Relaxed point defects in AuO (C2/m)

Each is one defect in a periodic cell, named by the atoms that it adds and removes. Nearby atoms may have rearranged, and its site needn't be the most stable one. Unless it was free, the lattice is the bulk crystal's, which may come from another functional.

One interstitial Mg atom (Au30MgO30, charge +2), relaxed in r2SCAN+rVV10:
61
Lattice="-7.4804 0 5.8141 -1.9895 7.6505 -6.2675 -1.9895 -7.6505 -6.2675" pbc="T T T"
O -4.935 0.029 -10.74
Au -7.712 0.001 -9.597
Au -4.614 -1.535 -9.501
Au -4.52 1.509 -9.417
O -7.25 -1.516 -8.337
O -4.28 -3.059 -8.227
O -4.282 -0.05 -8.169
O -4.191 2.995 -8.08
Au -8.274 -1.496 -6.61
Au -8.22 1.575 -6.583
Au -2.405 -4.766 -6.458
Au -2.409 -1.355 -6.465
Au -5.192 -3.063 -6.424
Au -5.24 -0.022 -6.387
Au -2.038 1.523 -6.258
Au -5.161 2.997 -6.329
O -9.342 -1.476 -4.917
O -9.159 1.619 -4.807
O -6.148 -3.068 -4.646
O -6.2 0.011 -4.606
O -6.124 3.062 -4.564
O -6.118 6.106 -4.562
O -2.958 1.501 -4.474
O -2.988 4.592 -4.523
O -2.679 -4.572 -4.41
O -2.667 -1.556 -4.413
Au -9.071 -3.059 -3.669
Au -8.969 0.014 -3.596
Au -5.732 -4.598 -3.389
Au -5.737 -1.533 -3.394
Au -8.759 3.044 -3.428
Au -5.729 1.518 -3.334
Au -5.681 4.584 -3.309
Au -2.537 0.021 -3.153
Au -2.632 3.067 -3.235
Au -2.601 -3.06 -3.008
O -8.825 -4.572 -2.362
O -8.819 -1.544 -2.363
O -5.199 -3.06 -2.195
O -8.573 1.46 -2.214
O -5.302 -6.098 -2.107
O -5.314 -0.03 -2.113
O -5.272 3.033 -2.069
O -8.408 4.591 -2.141
O -2.311 1.582 -1.905
O -2.204 -1.46 -1.816
Au -9.446 4.593 -0.431
Au -5.924 -3.056 -0.318
Au -6.235 -0.043 -0.319
Au -6.298 3.022 -0.344
Au -3.17 -1.474 -0.062
Au -3.26 1.543 -0.12
Au -0.035 0.011 0.013
Mg -8.584 -3.056 0.674
O -7.36 3.006 1.353
O -6.86 -3.061 1.52
O -7.168 -0.092 1.462
O -4.201 1.508 1.67
Au -6.982 1.518 2.672
Au -6.769 -1.514 2.841
O -6.581 0.075 4.052

One interstitial Mg atom (Au30MgO30), loosely relaxed in r2SCAN+rVV10:
61
Lattice="-7.4804 0 5.8141 -1.9895 7.6505 -6.2675 -1.9895 -7.6505 -6.2675" pbc="T T T"
O -4.916 -0.041 -10.896
Au -4.609 -1.562 -9.596
Au -7.719 0.028 -9.596
Au -4.585 1.435 -9.54
O -7.33 -1.52 -8.352
O -4.294 -3.065 -8.285
O -4.306 -0.106 -8.253
O -7.28 1.548 -8.339
O -4.131 2.598 -8.002
Au -8.319 -1.526 -6.592
Au -8.302 1.545 -6.597
Au -5.158 -3.066 -6.451
Au -2.092 -4.806 -6.413
Au -2.067 -1.317 -6.406
Au -5.22 -0.127 -6.439
Au -5.281 2.726 -6.32
O -9.31 -1.525 -4.829
O -9.309 1.538 -4.848
O -6.114 -6.072 -4.597
O -2.914 -4.731 -4.566
O -6.031 -3.063 -4.62
O -2.891 -1.397 -4.563
O -6.099 -0.052 -4.604
O -2.933 1.557 -4.625
O -6.212 3.017 -4.567
O -2.892 4.584 -4.649
Mg -1.909 -3.07 -4.381
Au -8.926 -3.058 -3.562
Au -8.894 0.011 -3.586
Au -8.874 3.055 -3.583
Au -5.732 4.591 -3.356
Au -5.644 -4.573 -3.341
Au -5.641 -1.549 -3.344
Au -2.59 0.088 -3.267
Au -5.727 1.502 -3.33
Au -2.626 3.083 -3.326
O -8.373 4.593 -2.351
O -8.544 -4.613 -2.32
O -8.525 -1.504 -2.318
O -8.427 1.547 -2.332
O -5.216 -3.06 -2.069
O -5.281 -0.018 -2.077
O -5.342 3.054 -2.085
O -2.332 1.632 -1.979
Au -2.16 -3.063 -1.841
O -2.126 -1.073 -1.732
Au -9.365 1.572 -0.536
Au -9.274 4.589 -0.528
Au -9.359 7.607 -0.541
Au -6.305 -3.062 -0.369
Au -6.299 -0.017 -0.333
Au -6.328 3.064 -0.324
Au -3.254 1.65 -0.169
Au -3.28 -1.195 -0.05
O -7.366 -3.065 1.394
O -7.314 -0.01 1.41
O -7.329 3.062 1.434
O -4.217 -1.489 1.699
Au -6.883 -1.525 2.678
Au -6.91 1.522 2.672
O -6.438 -0.011 3.926

One interstitial Mg atom (Au30MgO30, charge +1, atomic moments summing to 0.9 μB), loosely relaxed in r2SCAN+rVV10:
61
Lattice="-7.4804 0 5.8141 -1.9895 7.6505 -6.2675 -1.9895 -7.6505 -6.2675" pbc="T T T"
O -4.932 0.028 -10.741
Au -7.712 0 -9.599
Au -4.612 -1.534 -9.495
Au -4.515 1.502 -9.413
O -7.284 1.55 -8.377
O -7.249 -1.515 -8.34
O -4.282 -3.061 -8.217
O -4.276 -0.051 -8.155
O -4.169 2.966 -8.066
Au -8.278 -1.491 -6.615
Au -8.222 1.571 -6.591
Au -2.406 -4.768 -6.454
Au -2.409 -1.353 -6.458
Au -5.188 -3.067 -6.414
Au -5.244 -0.022 -6.38
Au -2.023 -7.624 -6.258
Au -2.03 1.506 -6.26
Au -5.155 2.989 -6.327
O -9.344 -1.473 -4.923
O -9.173 1.608 -4.824
O -6.156 -3.07 -4.638
O -6.207 0.007 -4.6
O -6.127 3.063 -4.567
O -6.12 6.107 -4.566
O -2.953 1.5 -4.477
O -2.975 4.588 -4.52
O -2.69 -4.582 -4.409
O -2.673 -1.547 -4.409
Au -9.075 -3.058 -3.67
Au -8.973 0.014 -3.601
Au -5.733 -4.598 -3.385
Au -5.737 -1.533 -3.391
Au -8.76 3.039 -3.442
Au -5.729 1.52 -3.335
Au -5.681 4.586 -3.313
Au -2.631 3.063 -3.228
Au -2.528 0.027 -3.149
Au -2.593 -3.063 -2.984
O -8.831 -4.573 -2.362
O -8.825 -1.541 -2.362
O -5.19 -3.061 -2.195
O -8.572 1.455 -2.22
O -8.42 4.595 -2.16
O -5.305 -0.027 -2.116
O -5.27 3.039 -2.073
O -2.303 1.582 -1.89
O -2.179 -1.435 -1.804
Au -9.444 4.592 -0.438
Au -5.931 -3.055 -0.325
Au -6.233 -0.038 -0.326
Au -6.302 3.023 -0.349
Au -3.156 -1.464 -0.059
Au -3.264 1.541 -0.112
Mg -8.607 -3.056 0.69
O -7.362 3.004 1.348
O -7.182 -0.08 1.443
O -6.87 -3.06 1.505
O -4.212 1.508 1.676
Au -6.986 1.518 2.667
Au -6.769 -1.505 2.825
O -6.58 0.082 4.047
